Crystal record: MoMnCu6 (P-6m2)

This crystal was modelled from VCrCo6 (P-6m2; itself a constructed crystal) by replacing Cr by Mn, then replacing V by Mo, then replacing Co by Cu.

The geometry is from r2SCAN (500 eV cutoff) under symmetry constraints. Values from the hybrid HSE06 and PBEsol follow a separate relaxation.

Computing times, on virtual CPUs of a shared AMD EPYC server
Method | k-points | One run
r2SCAN | 9×9×10 | 2.2 min on 2 CPUs
PBEsol | 9×9×10 | 2.5 min on 1 CPU
r2SCAN+rVV10 | 9×9×10 | 2.3 min on 1 CPU
HSE06 | 7×7×8 | 70 s on 16 CPUs
PBEsol+DMFT (w2dynamics) | 12×12×12 | not given
One run is the wall time to compute the 8-atom cell from scratch, at fixed geometry with those k-points, plus any analysis of its bands, orbitals and charges, which differs between methods. DMFT's k-points and times are for primitive cells, which can have fewer atoms, and one run covers its bands and all the iterations of its loop.

r2SCAN tends to overstate a metal's moments. The formation energy's elemental references include antiferromagnetic fcc Mn. HSE06 tends to make a metal's bands too wide and its moments too large, so a GGA is often nearer to measurement. The density of states is a broadened average over interpolated bands, and can be 20% or more from the value at the Fermi level itself. Bulk MoMnCu6 was computed with parallel spins. At its relaxed geometry under PBEsol, the lower of two antiparallel starts ends about 25 meV per magnetic atom lower, so the moment, gap and stability given are not the ground state's.

Property | Method and value
Formation energy (eV/atom) | r2SCAN gives 0.190, HSE06 gives 0.246, PBEsol gives 0.257
Spin moment per atom (μB) | r2SCAN gives 0.54, HSE06 gives 0.59, PBEsol gives 0.49
Volume per atom (Å³) | r2SCAN gives 12.57, HSE06 gives 13.06, PBEsol gives 12.27
Density of states at E_F (states/eV per atom) | r2SCAN gives 0.55, HSE06 gives 0.26, PBEsol gives 0.68

It has no band gap in r2SCAN, and the states at the Fermi level are mainly Mo d and Cu d. It has none in HSE06 either. Dynamical mean-field theory (PBEsol+DMFT in w2dynamics; U = 6 eV and J = 0.76 eV on Mn d; U = 3.2 eV and J = 0.53 eV on Mo d) describes the paramagnet at 600 K. Such results depend on U and J. The paramagnet is a metal whose carriers scatter strongly off the large moments of Mn, so no mass enhancement is given. It has unscreened d moments of up to 3.7 μB.

At 0 K, the machine-learned potential MACE-MPA-0 finds no imaginary vibration in a supercell of 64 atoms. In r2SCAN it is unstable against its elements.

data_MoMnCu6
_symmetry_space_group_name_H-M 'P-6m2'
_symmetry_Int_Tables_number 187
_cell_length_a 5.259
_cell_length_b 5.259
_cell_length_c 4.197
_cell_angle_alpha 90
_cell_angle_beta 90
_cell_angle_gamma 120
loop_
_atom_site_label
_atom_site_fract_x
_atom_site_fract_y
_atom_site_fract_z
Mo1 0.6667 0.3333 0
Mn1 0 0 0.5
Cu1 0.175 0.35 0
Cu2 0.0022 0.5011 0.5